Relaxed crystal structures

MnSnTeO6 (P321), relaxed in HSE06:
{"group": "P321", "cell": {"a": 8.803, "c": 4.812}, "sites": [["Mn", "3e", 0.3723, 0, 0], ["Sn", "3f", 0.7005, 0, 0.5], ["Te", "1a", 0, 0, 0], ["Te", "2d", "1/3", "2/3", 0.4904], ["O", "6g", 0.096, 0.2066, 0.224], ["O", "6g", 0.1257, 0.5906, 0.2724], ["O", "6g", 0.2247, 0.4554, 0.7116]]}

VTeO4 (P21/c), relaxed in HSE06:
{"group": "P2_1/c", "cell": {"a": 4.682, "b": 13.514, "c": 5.381, "beta": 90.8}, "sites": [["V", "4e", 0.1935, 0.1621, 0.1674], ["Te", "4e", 0.4561, 0.6098, 0.8568], ["O", "4e", 0.1454, 0.6673, 0.3142], ["O", "4e", 0.2659, 0.0847, 0.8736], ["O", "4e", 0.3355, 0.2238, 0.4836], ["O", "4e", 0.3504, 0.0499, 0.3626]]}

Pb3Fe2Te2O12 (Cc), relaxed in HSE06:
{"group": "Cc", "cell": {"a": 10, "b": 15.468, "c": 7.209, "beta": 111.86}, "sites": [["Pb", "4a", 0, 0.0637, 0], ["Pb", "4a", 0.0395, 0.3099, 0.2721], ["Pb", "4a", 0.3871, 0.1734, 0.187], ["Fe", "4a", 0.2765, 0.3389, 0.848], ["Fe", "4a", 0.2864, 0.0051, 0.3904], ["Te", "4a", 0.1653, 0.4959, 0.114], ["Te", "4a", 0.1666, 0.163, 0.6459], ["O", "4a", 0.0868, 0.061, 0.7178], ["O", "4a", 0.0923, 0.3963, 0.6646], ["O", "4a", 0.168, 0.2297, 0.8753], ["O", "4a", 0.1669, 0.4493, 0.3711], ["O", "4a", 0.1797, 0.1105, 0.4145], ["O", "4a", 0.2548, 0.3927, 0.0863], ["O", "4a", 0.2609, 0.0476, 0.119], ["O", "4a", 0.2603, 0.2642, 0.5975], ["O", "4a", 0.3473, 0.4512, 0.763], ["O", "4a", 0.3504, 0.1168, 0.8229], ["O", "4a", 0.4768, 0.292, 0.9888], ["O", "4a", 0.4808, 0.0541, 0.4968]]}

Cr2TeO6 (P42/mnm), relaxed in HSE06:
{"group": "P4_2/mnm", "cell": {"a": 4.549, "c": 8.984}, "sites": [["Cr", "4e", 0, 0, 0.3352], ["Te", "2a", 0, 0, 0], ["O", "4f", 0.2996, 0.2996, 0], ["O", "8j", 0.3079, 0.3079, 0.3371]]}

Al2TeO6 (P42/mnm), relaxed in HSE06:
{"group": "P4_2/mnm", "cell": {"a": 4.451, "c": 8.697}, "sites": [["Al", "4e", 0, 0, 0.3351], ["Te", "2a", 0, 0, 0], ["O", "4f", 0.3059, 0.3059, 0], ["O", "8j", 0.3045, 0.3045, 0.3326]]}

LaFeTeO6 (P-31c), relaxed in HSE06:
{"group": "P-31c", "cell": {"a": 5.205, "c": 10.372}, "sites": [["La", "2b", 0, 0, 0], ["Fe", "2c", "1/3", "2/3", 0.25], ["Te", "2d", "2/3", "1/3", 0.25], ["O", "12i", 0.0148, 0.3791, 0.6456]]}

LaFeTeO6 (P312), relaxed in HSE06:
{"group": "P312", "cell": {"a": 5.204, "c": 5.187}, "sites": [["La", "1a", 0, 0, 0], ["Te", "1d", "1/3", "2/3", 0.5], ["Fe", "1f", "2/3", "1/3", 0.5], ["O", "6l", 0.0147, 0.3789, 0.2914]]}
